Relaxed structures: P-3m1 Ba5Ta4O15(0001) on Pnma LaYO3(110)

2 cells of Ba5Ta4O15(0001) on 1 of LaYO3(110), with [11-20] along [001]; the film is strained by +4.3% and +1.5% in the plane and −1.8% along its normal. The learned potential PET-MAD placed the film on the substrate, for up to three pairs of terminations. DFT then relaxed up to 6 Å on each side of the interface, with the rest of the substrate held and the rest of the film rigid, and the same atoms of each slab alone.

The strained slab of P-3m1 Ba5Ta4O15(0001) alone (20 Ba, 60 O and 16 Ta atoms), relaxed in r2SCAN+rVV10:
96
Lattice="5.8676 0 0 0 10.437 0 0 0 34.56" pbc="T T F"
Ba 5.598 3.294 6.748
Ba 2.663 8.519 6.749
O 1.301 0.424 7.018
O 4.37 0.896 7
O 2.452 3.436 6.98
O 4.24 5.637 7.018
O 1.442 6.119 6.999
O 5.387 8.654 6.981
Ta 2.693 5.052 7.829
Ta 5.624 10.27 7.83
Ba 2.698 1.599 8.954
Ba 5.633 6.817 8.952
O 5.708 1.723 9.258
O 4.154 4.128 9.287
O 1.153 4.273 9.272
O 2.776 6.942 9.258
O 1.222 9.346 9.286
O 4.088 9.491 9.273
Ta 5.631 3.359 10.316
Ta 2.698 8.577 10.316
O 1.234 2.498 11.501
O 4.168 2.5 11.504
Ba 2.701 5.107 11.502
O 5.634 5.108 11.502
O 1.234 7.718 11.504
O 4.168 7.717 11.501
O 2.7 10.327 11.502
Ba 5.635 10.325 11.502
Ta 2.701 1.629 12.706
Ta 5.635 6.847 12.706
O 1.251 0.788 13.715
O 4.151 0.783 13.713
O 2.7 3.287 13.738
O 1.217 6.002 13.713
O 4.185 6.007 13.715
O 5.634 8.506 13.738
Ba 5.635 3.359 13.961
Ba 2.701 8.578 13.961
Ta 2.701 5.123 15.146
Ta 5.635 10.342 15.146
O 5.635 1.547 16.002
O 1.254 4.308 15.975
O 4.147 4.305 15.974
O 2.701 6.766 16.002
O 1.213 9.523 15.974
O 4.188 9.527 15.975
Ba 2.701 1.614 16.485
Ba 5.635 6.832 16.485
Ba 5.636 3.382 18.088
Ba 2.702 8.6 18.088
O 1.211 0.695 18.597
O 4.188 0.691 18.596
O 2.699 3.448 18.573
O 1.254 5.909 18.596
O 4.145 5.914 18.597
O 5.632 8.667 18.573
Ta 2.7 5.092 19.425
Ta 5.634 10.311 19.425
Ba 2.7 1.636 20.611
Ba 5.634 6.855 20.611
O 5.635 1.707 20.837
O 2.701 6.926 20.837
O 1.215 4.213 20.857
O 4.185 4.21 20.855
O 1.251 9.428 20.855
O 4.149 9.431 20.857
Ta 5.635 3.367 21.866
Ta 2.701 8.585 21.866
O 1.234 2.498 23.068
O 4.168 2.5 23.07
Ba 2.701 5.107 23.07
O 5.634 5.108 23.069
O 1.234 7.718 23.07
O 4.168 7.717 23.068
O 2.7 10.327 23.069
Ba 5.635 10.325 23.07
Ta 2.701 1.643 24.266
Ta 5.635 6.862 24.266
O 1.256 0.817 25.297
O 4.124 0.786 25.303
O 2.714 3.269 25.315
O 1.19 6.005 25.303
O 4.19 6.036 25.297
O 5.648 8.488 25.315
Ba 5.643 3.431 25.626
Ba 2.709 8.65 25.626
Ta 2.705 5.207 26.758
Ta 5.639 10.426 26.758
O 5.586 1.608 27.621
O 1.341 4.266 27.559
O 4.122 4.348 27.556
O 2.652 6.827 27.621
O 4.275 9.484 27.559
O 1.188 9.567 27.556
Ba 2.717 1.872 27.83
Ba 5.651 7.091 27.83
